Relaxed structures from a DFT study of interstitial Co in GaAl7N8 (Cm)

They can include metastable forms and reference structures, such as a clean host or a free molecule. Learned potentials proposed many of the starting structures, and made any amorphous part.

A periodic cell (Al28CoGa4N32, charge +3), relaxed in r2SCAN:
65
Lattice="-5.0094 -6.2314 -5.3961 5.0094 -6.2314 5.3961 -5.0098 -6.2314 5.3975" pbc="T T T"
Al -5.075 -7.765 -2.654
N -4.33 -9.372 -1.895
N -4.424 -6.258 -1.785
Al -2.546 -6.244 -1.789
Al -2.518 -3.142 -1.797
Al -2.393 -9.372 -1.539
Al -0.075 -3.142 -0.052
Al -4.977 -12.451 0.002
Ga -0.019 -12.45 0.002
N -6.877 -12.372 -0.046
N -6.956 -9.372 -0.015
Al -4.978 -6.292 0.003
N -1.958 -6.259 0.019
Ga -0.021 -6.295 0.001
N -1.944 -3.141 0.006
Ga -5.018 -9.372 0.051
Al 0.04 -9.373 0.066
N -1.854 -9.372 0.161
Al -7.513 -10.896 0.923
N -4.38 -10.948 0.934
N -4.381 -7.796 0.934
Al -2.542 -4.691 0.903
Al -2.496 -10.943 0.988
N 0.618 -10.918 0.962
Al -2.497 -7.802 0.988
N 0.618 -7.827 0.962
N 0.672 -4.598 0.972
N 0.672 -1.685 0.971
N -6.989 -14.117 2.677
Al -5.014 -14.064 2.713
N -1.931 -14.063 2.686
N -6.922 -10.944 2.709
Al -5.028 -10.932 2.709
Al -0.017 -10.927 2.741
Al -5.029 -7.813 2.708
Al -0.017 -7.819 2.742
N -1.932 -4.681 2.686
Al -0.067 -4.748 2.743
N -1.918 -10.935 2.777
N -1.917 -7.809 2.777
N -4.461 -15.605 3.631
Al -2.542 -15.603 3.595
N -4.425 -12.498 3.575
Al -2.521 -12.522 3.582
N -4.449 -9.372 3.6
Al -2.565 -9.372 3.616
N 0.588 -9.373 3.594
N 0.586 -6.256 3.61
Al 2.464 -6.27 3.607
N -4.425 -6.247 3.575
Al -2.52 -6.222 3.582
N -1.868 -12.603 5.349
Ga -0.004 -9.371 5.423
N 3.052 -6.255 5.415
N -2.041 -9.371 5.505
Al -2.401 -11.135 6.197
Al -2.403 -7.608 6.197
Al -2.504 -14.079 6.319
N 0.561 -10.973 6.329
N 0.562 -7.77 6.33
Al 2.468 -7.823 6.299
Co -3.227 -9.372 7.214
N -1.913 -14.034 8.105
N -1.981 -10.859 8.073
Al -0.005 -10.914 8.108

A periodic cell (Al28CoGa4N32, charge +3, atomic moments summing to 1.9 μB), relaxed in r2SCAN:
65
Lattice="-5.0094 -6.2314 -5.3961 5.0094 -6.2314 5.3961 -5.0098 -6.2314 5.3975" pbc="T T T"
Al -5.084 -7.72 -2.667
N -4.328 -9.361 -1.939
N -4.409 -6.239 -1.792
Al -2.522 -6.225 -1.792
Al -2.513 -3.13 -1.809
Al -2.33 -9.364 -1.602
Al -0.083 -3.126 -0.086
N -1.952 -12.475 0.016
N -6.865 -12.368 -0.049
Al -4.963 -12.442 -0.007
Ga -0.012 -12.438 -0.007
N -6.94 -9.359 -0.028
Ga -5.008 -9.357 0.044
Al -4.964 -6.277 -0.006
Ga -0.012 -6.282 -0.009
N -1.952 -6.244 0.015
N -1.943 -3.129 -0.001
N -1.853 -9.36 0.128
Al 0.046 -9.359 0.054
Al -7.506 -10.884 0.912
N -4.371 -10.933 0.918
N 0.626 -10.898 0.95
N -4.371 -7.784 0.919
N 0.626 -7.82 0.949
Al -2.533 -4.682 0.898
N 0.65 -4.625 0.947
N 0.647 -1.627 0.943
Al -2.485 -10.927 0.968
Al -2.485 -7.793 0.969
N -6.937 -14.063 2.697
Al -4.992 -14.038 2.716
N -1.931 -14.046 2.683
N -6.914 -10.923 2.699
Al -5.021 -10.92 2.695
Al -0.006 -10.913 2.728
Al -5.02 -7.801 2.696
Al -0.006 -7.807 2.728
Al -0.075 -4.768 2.731
N -1.931 -4.675 2.684
N -1.906 -10.919 2.762
N -1.905 -7.802 2.763
N -4.446 -15.592 3.624
Al -2.534 -15.592 3.587
N -4.406 -12.474 3.569
Al -2.512 -12.498 3.581
N -4.437 -9.361 3.583
Al -2.555 -9.361 3.604
N 0.591 -9.36 3.589
Al 2.49 -6.266 3.605
N -4.404 -6.248 3.57
Al -2.512 -6.223 3.581
N 0.602 -6.25 3.603
N -1.857 -12.582 5.348
Ga 0.016 -9.359 5.42
N -2.057 -9.36 5.505
Al -2.354 -11.124 6.238
Al -2.359 -7.595 6.234
Al -2.496 -14.067 6.309
N 0.569 -10.96 6.324
N 0.569 -7.759 6.324
Al 2.477 -7.807 6.294
Co -3.355 -9.359 7.168
N -1.904 -14.031 8.095
N -1.922 -10.895 8.096
Al 0.02 -10.917 8.113

A periodic cell (Al28CoGa4N32, charge +1, atomic moments summing to 2 μB), relaxed in r2SCAN:
65
Lattice="-5.0094 -6.2314 -5.3961 5.0094 -6.2314 5.3961 -5.0098 -6.2314 5.3975" pbc="T T T"
Al -4.98 -7.784 -2.658
Al -2.402 -3.234 -1.871
N -4.381 -9.343 -1.82
Al -2.492 -9.317 -1.788
N -4.416 -6.22 -1.784
Al -2.518 -6.243 -1.792
N -1.981 -12.464 0.003
Ga -0.007 -12.459 0.003
Al -5.056 -12.407 0.034
N -6.975 -9.346 0.032
Ga -5.024 -9.336 0.011
N -1.908 -9.34 0.009
Al -0.003 -9.344 0.007
N -1.964 -6.221 0.005
Ga -0.015 -6.218 0.004
N -1.924 -3.096 0.008
Al 0 -3.103 0.008
Al -7.531 -10.916 0.899
N -4.397 -10.915 0.93
Al -2.514 -10.887 0.913
N 0.598 -10.875 0.925
N -4.411 -7.75 0.929
Al -2.521 -7.784 0.9
N 0.6 -7.81 0.91
Al -2.511 -4.665 0.913
N 0.597 -4.627 0.927
N 0.59 -1.581 0.938
Al -0.052 -7.785 2.649
N -6.918 -14.008 2.706
Al -5.021 -14.009 2.737
N -6.875 -10.974 2.67
Al -4.981 -10.92 2.703
N -1.915 -10.897 2.712
Al -0.017 -10.917 2.699
Al -5.014 -7.777 2.704
N -1.926 -7.784 2.698
N -1.916 -4.654 2.712
Al -0.018 -4.642 2.701
N -1.861 -14.016 2.801
N 0.626 -9.374 3.529
Al 2.577 -6.093 3.525
N -4.413 -15.566 3.611
Al -2.518 -15.578 3.636
N -4.377 -12.459 3.577
Al -2.491 -12.444 3.639
N -4.445 -9.341 3.599
Al -2.534 -9.336 3.587
N -4.408 -6.22 3.562
Al -2.508 -6.223 3.594
N 0.588 -6.187 3.577
Co 1.528 -7.785 4.51
Al -0.003 -12.457 5.412
N -1.909 -12.443 5.431
Ga -0.062 -9.391 5.43
N -1.984 -9.328 5.388
N -1.926 -6.231 5.394
Al -2.522 -14.007 6.306
Al -2.523 -10.884 6.295
N 0.615 -10.935 6.326
Al -2.521 -7.775 6.311
N 0.613 -7.74 6.374
Al 2.589 -7.779 6.467
N -1.924 -14.006 8.115
Al 0.027 -10.877 8.1
N -1.866 -10.827 8.066

A periodic cell (Al28CoGa4N32, charge -1), relaxed in r2SCAN:
65
Lattice="-5.0094 -6.2314 -5.3961 5.0094 -6.2314 5.3961 -5.0098 -6.2314 5.3975" pbc="T T T"
Al -4.996 -7.789 -2.706
Al -2.534 -6.233 -1.853
N -4.365 -9.298 -1.784
Al -2.47 -9.345 -1.795
N -4.409 -6.233 -1.828
Al -2.471 -3.12 -1.796
N -2.008 -6.233 -0.057
N -6.895 -12.464 0.027
Al -4.991 -12.465 0.041
N -1.892 -9.354 0.004
N -6.945 -9.324 0.011
Ga -5.002 -9.309 0.028
Al -4.941 -6.233 -0.006
N -1.892 -3.111 0.003
Al -7.507 -10.893 0.897
N -4.383 -10.91 0.913
Al -2.495 -10.907 0.888
N 0.625 -10.913 0.916
Al -2.459 -7.799 0.913
N -4.35 -7.747 0.944
Al -2.459 -4.667 0.913
N 0.626 -1.551 0.917
N 0.626 -8.052 1.037
N 0.624 -4.41 1.037
Co 0.812 -6.23 1.582
Al -5.004 -14.051 2.662
N -6.899 -14.02 2.691
N -1.883 -14.032 2.683
N -6.899 -10.908 2.691
Al -5.004 -10.879 2.663
N -1.883 -10.896 2.683
Al 0.014 -10.909 2.691
Al -4.959 -7.786 2.717
N -1.923 -7.815 2.737
N -1.924 -4.651 2.738
Al -0.043 -7.879 2.795
Al -0.045 -4.584 2.794
N -4.35 -12.465 3.397
Al 2.497 -6.233 3.525
N -4.401 -15.566 3.604
Al -2.514 -15.551 3.617
Al -2.446 -12.464 3.579
N -4.402 -9.362 3.603
Al -2.515 -9.376 3.617
N 0.643 -9.4 3.612
N -4.35 -6.232 3.571
Al -2.466 -6.234 3.623
N 0.581 -6.234 3.688
Ga -5.096 -12.466 5.118
N -1.806 -12.464 5.344
Al -4.999 -15.624 5.407
N -1.935 -9.374 5.406
Ga 0.008 -9.387 5.424
Al -5 -9.303 5.406
N 3.053 -6.232 5.374
Al -2.496 -13.973 6.344
Al -2.497 -10.954 6.344
N 0.659 -10.95 6.34
Al -2.497 -7.805 6.292
N 0.627 -7.787 6.31
Al 2.515 -7.791 6.283
N -1.818 -14.055 8.133
N -1.819 -10.874 8.133
Al 0.05 -10.91 8.113
Ga -0.01 -12.464 10.779

A periodic cell (Al28CoGa4N32, charge -3), relaxed in r2SCAN:
65
Lattice="-5.0094 -6.2314 -5.3961 5.0094 -6.2314 5.3961 -5.0098 -6.2314 5.3975" pbc="T T T"
Al -5.002 -7.834 -2.736
Al -2.564 -6.252 -1.868
N -4.443 -6.247 -1.878
Al -2.518 -9.375 -1.805
Al -2.489 -3.134 -1.8
N -4.407 -9.281 -1.688
N -2.2 -6.308 -0.062
N -6.928 -12.484 0.022
N -1.923 -9.375 0.006
Al -0.016 -9.355 0.004
N -6.99 -9.329 0.01
Al -4.899 -6.253 -0.024
N -1.966 -3.086 0.011
Al -5.022 -12.468 0.078
Ga -5.052 -9.32 0.094
Al -7.554 -10.902 0.874
Al -2.542 -10.915 0.904
N 0.583 -10.91 0.884
Al -2.495 -7.825 0.916
Al -2.464 -4.696 0.877
N 0.576 -1.592 0.868
N -4.435 -10.917 0.971
N 0.617 -8.023 1.028
N -4.394 -7.761 0.973
N 0.844 -4.212 1.311
Co 0.737 -6.168 1.419
N -6.969 -10.914 2.646
N -6.93 -14.053 2.674
Al -5.02 -14.073 2.666
N -1.874 -14.059 2.672
N -1.888 -10.904 2.68
Al -0.001 -10.911 2.664
Al -4.982 -7.774 2.726
N -1.905 -7.812 2.726
N -1.927 -4.66 2.731
Al -5.038 -10.897 2.798
Al -0.026 -7.843 2.755
Al -0.034 -4.591 2.853
N -4.283 -12.556 3.305
Al 2.474 -6.238 3.531
N -4.408 -15.584 3.603
Al -2.523 -15.555 3.607
Al -2.453 -12.492 3.579
Al -2.501 -9.369 3.602
N 0.627 -9.396 3.58
N -4.353 -9.286 3.564
N -4.352 -6.232 3.575
Al -2.472 -6.247 3.609
N 0.578 -6.236 3.713
Ga -5.239 -11.95 4.951
N -1.777 -12.477 5.338
Al -5.035 -9.503 5.365
N -1.912 -9.386 5.383
Ga 0.013 -9.39 5.396
Ga 4.968 -6.259 5.38
N 3.017 -6.233 5.383
Al -2.538 -13.952 6.334
N 0.638 -10.946 6.34
Al -2.552 -7.855 6.277
N 0.589 -7.805 6.299
Al 2.479 -7.788 6.296
Al -2.447 -10.961 6.374
N -1.848 -14.052 8.136
Al 0.06 -10.918 8.121
N -1.786 -10.906 8.178

A periodic cell (Al28CoGa4N32, charge -3, atomic moments summing to 1.1 μB), relaxed in r2SCAN:
65
Lattice="-5.0094 -6.2314 -5.3961 5.0094 -6.2314 5.3961 -5.0098 -6.2314 5.3975" pbc="T T T"
Al -5.014 -7.821 -2.736
N -4.438 -6.242 -1.9
Al -2.577 -6.247 -1.894
Al -2.504 -9.358 -1.799
Al -2.487 -3.138 -1.797
N -4.401 -9.289 -1.729
N -2.22 -6.271 -0.091
N -6.932 -12.477 0.036
N -1.916 -9.359 0.005
Al -0.008 -9.357 0.011
N -6.975 -9.313 0.018
Al -4.875 -6.248 -0.035
Al -0.01 -3.178 -0.008
N -1.938 -3.116 0.014
Al -5.027 -12.467 0.07
Ga -5.043 -9.312 0.068
Al -7.546 -10.884 0.882
Al -2.534 -10.916 0.878
N 0.588 -10.914 0.883
Al -2.476 -7.807 0.916
Al -2.478 -4.691 0.912
N 0.583 -1.57 0.875
N -4.425 -10.916 0.953
N -4.369 -7.765 0.966
N 0.642 -8.069 1.058
N 0.775 -4.252 1.233
Co 0.777 -6.189 1.483
Al -5.019 -14.063 2.672
N -6.925 -14.039 2.674
N -1.89 -14.048 2.658
N -6.944 -10.918 2.661
N -1.895 -10.904 2.662
Al -0.007 -10.905 2.66
Al -4.961 -7.794 2.728
N -1.929 -7.822 2.739
Al -5.027 -10.901 2.751
Al -0.046 -7.844 2.762
N -1.958 -4.643 2.755
Al -0.069 -4.603 2.823
N -4.321 -12.524 3.358
Al 2.447 -6.239 3.425
N -4.405 -15.565 3.612
Al -2.528 -15.536 3.626
Al -2.452 -12.483 3.573
Al -2.505 -9.387 3.613
N 0.625 -9.399 3.596
N -4.367 -9.338 3.593
N -4.349 -6.236 3.572
Al -2.47 -6.244 3.621
N 0.532 -6.23 3.718
Ga -5.249 -12.11 5.062
N -1.726 -12.478 5.288
N 3.006 -6.235 5.343
N -1.93 -9.397 5.397
Ga -0.007 -9.396 5.408
Ga 4.954 -6.245 5.364
N 0.641 -10.942 6.346
Al -2.541 -7.847 6.279
N 0.594 -7.802 6.306
Al 2.484 -7.79 6.27
Al -2.523 -13.899 6.369
Al -2.464 -11.024 6.384
Al 0.063 -10.907 8.126
N -1.8 -14.095 8.159
N -1.773 -10.856 8.178

A periodic cell (Al28CoGa4N32, charge -2, atomic moments summing to 0.6 μB), relaxed in r2SCAN:
65
Lattice="-5.0094 -6.2314 -5.3961 5.0094 -6.2314 5.3961 -5.0098 -6.2314 5.3975" pbc="T T T"
Al -5.006 -7.816 -2.723
N -4.441 -6.243 -1.851
Al -2.565 -6.243 -1.861
Al -2.5 -9.358 -1.792
Al -2.487 -3.132 -1.799
N -4.391 -9.286 -1.73
N -2.125 -6.262 -0.058
N -6.917 -12.475 0.022
N -1.914 -9.363 0.008
Al -0.008 -9.367 0.008
N -6.975 -9.328 0.011
Al -4.937 -6.244 -0.013
Al -0.012 -3.169 -0.013
N -1.934 -3.113 0.009
Al -5.011 -12.469 0.054
Ga -5.035 -9.31 0.063
Al -7.538 -10.898 0.885
N -4.418 -10.912 0.935
Al -2.526 -10.911 0.896
N 0.597 -10.914 0.896
Al -2.476 -7.806 0.914
Al -2.491 -4.684 0.907
N 0.592 -1.577 0.888
N 0.619 -8.044 1.042
N -4.376 -7.752 0.959
N 0.738 -4.292 1.214
Co 0.736 -6.198 1.468
Al -5.02 -14.07 2.658
N -1.883 -14.054 2.674
N -6.924 -14.037 2.682
N -6.941 -10.915 2.666
Al -5.025 -10.894 2.725
N -1.89 -10.901 2.68
Al -0.001 -10.912 2.673
Al -4.981 -7.78 2.719
N -1.92 -7.814 2.733
N -1.938 -4.659 2.74
Al -0.038 -7.866 2.772
Al -0.051 -4.588 2.842
N -4.307 -12.524 3.309
Al 2.48 -6.237 3.531
N -4.414 -15.579 3.602
Al -2.529 -15.555 3.614
Al -2.454 -12.484 3.571
Al -2.512 -9.374 3.607
N 0.629 -9.404 3.597
N -4.382 -9.323 3.579
N -4.364 -6.234 3.575
Al -2.482 -6.245 3.617
N 0.578 -6.235 3.688
Ga -5.187 -12.108 4.988
N -1.808 -12.473 5.341
N -1.937 -9.382 5.396
Ga -0.006 -9.393 5.404
N 3.024 -6.238 5.378
Ga 4.973 -6.248 5.382
Al -2.534 -13.966 6.338
N 0.627 -10.948 6.343
Al -2.532 -7.828 6.283
N 0.599 -7.805 6.294
Al 2.489 -7.798 6.289
Al -2.481 -10.959 6.363
N -1.845 -14.053 8.134
Al 0.04 -10.916 8.122
N -1.817 -10.89 8.158

A periodic cell (Al28CoGa4N32, atomic moments summing to 1 μB), relaxed in r2SCAN:
65
Lattice="-5.0094 -6.2314 -5.3961 5.0094 -6.2314 5.3961 -5.0098 -6.2314 5.3975" pbc="T T T"
Al -4.979 -7.786 -2.675
N -4.369 -9.345 -1.831
Al -2.479 -9.346 -1.792
N -4.405 -6.221 -1.798
Al -2.506 -6.21 -1.798
Al -2.436 -3.09 -1.827
N -6.949 -12.436 0.022
N -1.912 -12.431 0.007
N -6.965 -9.343 0.004
Ga -5.015 -9.32 -0.006
N -1.893 -9.334 0.007
Al -5.004 -6.243 -0.003
N -1.961 -6.217 0.004
Ga -0.016 -6.206 0.004
N -1.874 -3.115 0.02
Al -5.083 -12.359 0.065
Al -7.534 -10.88 0.927
N -4.392 -10.882 0.934
Al -2.497 -10.888 0.903
N 0.609 -10.872 0.909
N -4.385 -7.75 0.906
Al -2.51 -7.782 0.888
N 0.618 -7.801 0.885
Al -2.498 -4.655 0.908
N 0.596 -4.633 0.933
N 0.614 -1.577 0.936
Al -0.047 -7.791 2.615
N -6.908 -14.007 2.719
N -6.881 -10.905 2.701
Al -4.991 -10.89 2.716
N -1.901 -10.894 2.701
Al -0.001 -10.916 2.679
Al -4.971 -7.775 2.687
N -1.921 -7.785 2.687
N -1.903 -4.658 2.708
Al -0.006 -4.651 2.702
Al -5.008 -13.993 2.772
N -1.855 -14.014 2.754
N 0.66 -9.381 3.418
N -4.411 -15.578 3.61
Al -2.509 -15.57 3.603
N -4.375 -12.429 3.595
Al -2.484 -12.449 3.609
N -4.414 -9.331 3.602
Al -2.522 -9.342 3.583
N -4.367 -6.227 3.559
Al -2.484 -6.22 3.597
N 0.587 -6.194 3.558
Al 2.532 -6.247 3.587
Co 0.971 -7.87 4.667
Al -5.001 -15.576 5.4
N -1.898 -12.448 5.406
N -2.046 -9.366 5.414
Al -4.986 -9.334 5.406
Ga -4.987 -6.224 5.389
Ga -0.161 -9.5 5.456
Al -2.495 -14.009 6.292
N 0.613 -10.973 6.341
Al -2.541 -10.932 6.332
Al -2.508 -7.772 6.323
Al 2.597 -7.759 6.366
N 0.677 -7.643 6.492
N -1.834 -14.001 8.046
N -1.887 -10.904 8.105
Al 0.008 -10.906 8.121

A periodic cell (Al28CoGa4N32, charge +2, atomic moments summing to 1 μB), relaxed in r2SCAN:
65
Lattice="-5.0094 -6.2314 -5.3961 5.0094 -6.2314 5.3961 -5.0098 -6.2314 5.3975" pbc="T T T"
Al -5.067 -7.761 -2.675
N -4.341 -9.373 -1.896
N -4.422 -6.254 -1.788
Al -2.533 -6.244 -1.782
Al -2.516 -3.141 -1.788
Al -2.37 -9.373 -1.588
Al -4.977 -12.458 0.004
N -1.971 -12.482 0.025
Ga -0.026 -12.46 0.005
N -6.877 -12.384 -0.034
N -6.956 -9.371 -0.015
Ga -5.013 -9.37 0.024
Al -4.977 -6.287 0.004
N -1.971 -6.263 0.024
Ga -0.027 -6.285 0.001
N -1.937 -3.141 0.012
Al -0.059 -3.141 -0.038
N -1.861 -9.372 0.137
Al 0.037 -9.372 0.06
Al -7.513 -10.894 0.923
N -4.387 -10.944 0.931
N -4.387 -7.798 0.932
Al -2.535 -4.692 0.907
N 0.624 -4.667 0.932
N 0.624 -1.615 0.932
Al -2.502 -10.937 0.976
N 0.617 -10.907 0.957
Al -2.501 -7.807 0.977
N 0.616 -7.836 0.956
N -6.944 -14.062 2.708
N -1.93 -14.06 2.693
Al -5.013 -14.047 2.717
N -6.923 -10.934 2.713
Al -5.026 -10.929 2.709
Al -0.014 -10.923 2.736
Al -5.026 -7.815 2.711
Al -0.014 -7.822 2.736
Al -0.058 -4.753 2.721
N -1.929 -4.685 2.693
N -1.915 -10.931 2.768
N -1.914 -7.814 2.768
N -4.456 -15.604 3.627
Al -2.54 -15.604 3.595
N -4.411 -12.49 3.573
Al -2.515 -12.514 3.59
N -4.444 -9.372 3.601
Al -2.559 -9.373 3.626
N 0.588 -9.373 3.601
N -4.41 -6.255 3.575
N 0.587 -6.26 3.608
Al 2.477 -6.27 3.615
Al -2.515 -6.231 3.591
N -1.868 -12.591 5.362
Ga -0.02 -9.374 5.434
N -2.052 -9.372 5.508
Al -2.43 -11.136 6.238
Al -2.43 -7.608 6.237
Al -2.504 -14.08 6.32
N 0.571 -10.972 6.331
N 0.57 -7.774 6.33
Al 2.474 -7.822 6.303
Co -3.264 -9.372 7.2
N -1.913 -14.042 8.11
N -1.935 -10.915 8.105
Al -0.004 -10.931 8.114

A periodic cell (Al28CoGa4N32, charge +2, atomic moments summing to 2.9 μB), relaxed in r2SCAN:
65
Lattice="-5.0094 -6.2314 -5.3961 5.0094 -6.2314 5.3961 -5.0098 -6.2314 5.3975" pbc="T T T"
Al -5.089 -7.746 -2.643
N -4.382 -9.373 -1.832
N -4.418 -6.248 -1.783
Al -2.526 -6.245 -1.786
Al -2.516 -3.141 -1.803
Al -2.355 -9.372 -1.596
Al -0.083 -3.141 -0.07
Al -4.973 -12.46 0.008
Ga -0.023 -12.462 0.009
N -6.877 -12.396 -0.031
N -6.968 -9.372 0
Ga -5.024 -9.373 0.043
Al -4.973 -6.284 0.01
N -1.967 -6.259 0.02
Ga -0.025 -6.282 0.006
N -1.95 -3.141 0.005
N -1.86 -9.372 0.133
Al 0.041 -9.372 0.063
N -4.387 -10.951 0.938
Al -7.515 -10.905 0.925
N -4.387 -7.794 0.938
Al -2.536 -4.695 0.909
N 0.618 -4.657 0.937
N 0.618 -1.625 0.939
Al -2.502 -10.94 0.968
N 0.617 -10.913 0.955
Al -2.502 -7.805 0.968
N 0.617 -7.83 0.954
Co 1.594 -3.141 1.819
N -6.938 -14.065 2.708
N -1.94 -14.057 2.7
Al -5.005 -14.047 2.72
N -6.917 -10.937 2.713
Al -5.022 -10.934 2.708
Al -0.012 -10.924 2.731
Al -5.022 -7.811 2.709
Al -0.011 -7.821 2.729
N -1.941 -4.688 2.7
N -1.91 -10.936 2.753
N -1.91 -7.81 2.754
Al -0.08 -4.767 2.752
N -4.455 -15.604 3.631
Al -2.541 -15.604 3.607
N -4.41 -12.488 3.579
Al -2.519 -12.506 3.593
N -4.435 -9.373 3.593
Al -2.539 -9.373 3.608
N 0.6 -9.372 3.58
N -4.41 -6.257 3.581
N 0.592 -6.265 3.612
Al 2.484 -6.269 3.61
Al -2.518 -6.24 3.594
N -1.868 -12.579 5.365
N -1.997 -9.371 5.448
Ga -0.003 -9.37 5.409
N 3.043 -6.254 5.416
Al -2.379 -11.091 6.227
Al -2.379 -7.653 6.228
Al -2.506 -14.07 6.321
N 0.573 -10.967 6.331
N 0.574 -7.775 6.331
Al 2.473 -7.818 6.305
N -1.908 -14.04 8.109
N -1.929 -10.911 8.104
Al 0.004 -10.93 8.117

A periodic cell (Al28CoGa4N32, charge +2, atomic moments summing to 1 μB), relaxed in r2SCAN:
65
Lattice="-5.0094 -6.2314 -5.3961 5.0094 -6.2314 5.3961 -5.0098 -6.2314 5.3975" pbc="T T T"
Al -5.002 -7.814 -2.677
Al -7.475 -9.344 -1.828
N -4.383 -9.346 -1.813
Al -2.492 -9.344 -1.814
Al -2.471 -6.26 -1.775
Al -2.469 -3.113 -1.763
N -4.37 -6.324 -1.723
N -1.947 -12.463 0.017
Ga -0.017 -12.467 0.02
N -6.934 -12.447 0.02
Al -5.019 -12.429 0.048
N -6.99 -9.344 0
Ga -5.023 -9.344 0.016
N -1.886 -9.343 -0.01
N -1.943 -6.225 0.017
Ga -0.012 -6.218 0.018
N -1.9 -3.114 0.03
Al 0 -3.111 0.04
Al -5.017 -6.258 0.05
Al -7.515 -10.883 0.93
Al -2.546 -10.933 0.883
Al -2.547 -7.755 0.88
Al -2.5 -4.669 0.913
N 0.621 -4.649 0.946
N 0.618 -1.571 0.948
N -4.411 -10.916 0.963
N 0.538 -10.8 0.978
N 0.556 -7.872 0.97
N -4.413 -7.771 0.967
Co -0.767 -9.348 1.802
N -6.883 -14.019 2.715
Al -4.992 -13.994 2.67
N -1.883 -14.005 2.703
N -6.937 -10.912 2.725
Al -5.027 -10.9 2.733
N -1.846 -10.856 2.707
N -1.84 -7.85 2.695
Al -5.028 -7.79 2.738
N -1.882 -4.686 2.705
Al 0.009 -4.646 2.716
Al 0.141 -7.65 2.845
Al 0.131 -11.045 2.86
N -4.358 -15.574 3.486
N -4.375 -12.456 3.578
Al -2.483 -12.47 3.612
N -4.441 -9.346 3.631
N 0.625 -9.346 3.585
N -4.372 -6.232 3.579
Al -2.481 -6.222 3.611
Al 2.537 -6.195 3.621
Al -2.568 -9.351 3.683
N 0.636 -6.138 3.67
Al -4.923 -15.565 5.187
N -1.919 -12.471 5.416
N -1.962 -9.342 5.435
Ga -0.017 -9.344 5.434
Al -2.501 -14.031 6.323
Al -2.5 -10.912 6.328
N 0.616 -10.949 6.303
Al -2.503 -7.776 6.33
Al 2.508 -7.79 6.308
N 0.615 -7.738 6.302
N -1.928 -14.007 8.122
N -1.873 -10.9 8.111
Al 0.018 -10.924 8.068

A periodic cell (Al28CoGa4N32, charge +2, atomic moments summing to 1 μB), relaxed in r2SCAN:
65
Lattice="-5.0094 -6.2314 -5.3961 5.0094 -6.2314 5.3961 -5.0098 -6.2314 5.3975" pbc="T T T"
Al -4.976 -7.775 -2.644
Al -2.356 -3.258 -1.887
N -4.382 -9.346 -1.816
Al -2.494 -9.307 -1.794
N -4.415 -6.197 -1.776
Al -2.518 -6.249 -1.793
Al -5.065 -12.409 0.034
N -6.981 -9.353 0.045
N -1.914 -9.356 0.001
Ga -5.03 -9.337 0.016
Al -0.012 -9.342 -0.001
N -1.963 -6.227 -0.001
Ga -0.016 -6.222 -0.006
N -1.94 -3.082 0.001
Al 0.004 -3.102 0.012
Al -7.542 -10.927 0.89
N -4.404 -10.924 0.927
Al -2.532 -10.894 0.908
N 0.575 -10.876 0.931
N -4.418 -7.752 0.933
Al -2.526 -7.791 0.896
N 0.594 -7.814 0.911
Al -2.515 -4.68 0.913
N 0.587 -4.632 0.929
N 0.577 -1.579 0.946
Al -0.065 -7.763 2.638
N -6.914 -14.005 2.694
Al -5.018 -14.008 2.726
N -6.879 -10.991 2.657
Al -4.982 -10.929 2.697
N -1.901 -10.889 2.708
Al -0.002 -10.888 2.718
Al -5.011 -7.775 2.706
N -1.934 -7.784 2.695
N -1.912 -4.659 2.713
Al -0.017 -4.643 2.706
N -1.855 -14.016 2.834
Al 2.582 -6.056 3.465
N -4.41 -15.559 3.606
N -4.37 -12.462 3.566
N -4.463 -9.345 3.599
Al -2.549 -9.333 3.58
N 0.676 -9.266 3.6
N -4.426 -6.214 3.568
Al -2.52 -6.224 3.591
N 0.61 -6.23 3.598
Al -2.515 -15.587 3.653
Al -2.484 -12.435 3.651
Co 1.709 -7.766 4.514
Al -0.006 -12.457 5.42
N -1.913 -12.443 5.442
N -1.994 -9.324 5.377
N 2.957 -6.303 5.361
N -1.932 -6.236 5.386
Ga 4.993 -6.244 5.4
Ga -0.078 -9.394 5.454
Al -2.532 -14.011 6.302
Al -2.533 -10.876 6.28
N 0.615 -10.933 6.327
Al -2.531 -7.774 6.306
N 0.628 -7.754 6.322
Al 2.586 -7.816 6.528
N -1.862 -10.8 8.043
N -1.935 -14.004 8.13
Al 0.031 -10.868 8.098

A periodic cell (Al28CoGa4N32, charge +1, atomic moments summing to 2 μB), relaxed in r2SCAN:
65
Lattice="-5.0094 -6.2314 -5.3961 5.0094 -6.2314 5.3961 -5.0098 -6.2314 5.3975" pbc="T T T"
Al -5.035 -7.818 -2.695
N -4.422 -9.367 -1.822
Al -2.553 -9.425 -1.823
N -4.456 -6.268 -1.784
Al -2.58 -6.21 -1.825
Al -2.508 -3.142 -1.804
Co -1.008 -7.807 -0.885
N -7.006 -9.381 0.003
Ga -5.046 -9.377 0.011
N -1.918 -9.413 0.03
Al -5.032 -6.261 0.016
N -1.987 -6.228 0.023
N -1.91 -3.148 -0.004
Al -0.011 -3.12 -0.001
Ga -0.023 -0.047 -0.007
Al -7.497 -10.959 0.915
N -4.425 -10.97 0.921
Al -2.532 -10.952 0.916
N 0.583 -7.852 0.917
N -4.441 -7.79 0.935
Al -2.533 -4.679 0.914
N 0.593 -1.614 0.926
N 0.637 -10.978 0.965
Al -2.574 -7.819 0.97
N 0.637 -4.592 0.968
Al -4.935 -14.046 2.556
N -1.929 -14.055 2.692
N -6.922 -14.046 2.66
N -6.918 -10.929 2.704
Al -5.027 -10.929 2.704
N -1.923 -10.934 2.705
Al -0.028 -10.947 2.718
Al -5.037 -7.816 2.716
N -1.92 -7.822 2.719
Al -0.025 -7.822 2.705
N -1.924 -4.693 2.704
Al -0.03 -4.686 2.723
N 0.607 -9.386 3.538
N -4.45 -15.599 3.601
Al -2.528 -15.604 3.593
N -4.41 -12.497 3.556
Al -2.498 -12.495 3.596
N -4.435 -9.376 3.601
Al -2.534 -9.38 3.597
N -4.4 -6.26 3.563
Al -2.507 -6.256 3.602
N 0.574 -6.253 3.573
Al 2.477 -6.265 3.588
N -1.937 -12.489 5.406
N -1.964 -9.37 5.39
Ga -0.02 -9.387 5.362
N -1.905 -6.264 5.394
Al -0.006 -6.253 5.366
N 3.043 -6.256 5.387
Al -4.925 -15.733 5.474
Ga -4.914 -12.349 5.477
N 0.638 -7.789 6.23
Al -2.516 -14.048 6.31
N 0.584 -10.958 6.32
Al -2.482 -10.916 6.31
Al -2.527 -7.813 6.279
Al 2.521 -7.821 6.275
N -1.922 -14.046 8.101
N -1.911 -10.948 8.101
Al -0.02 -10.943 8.102
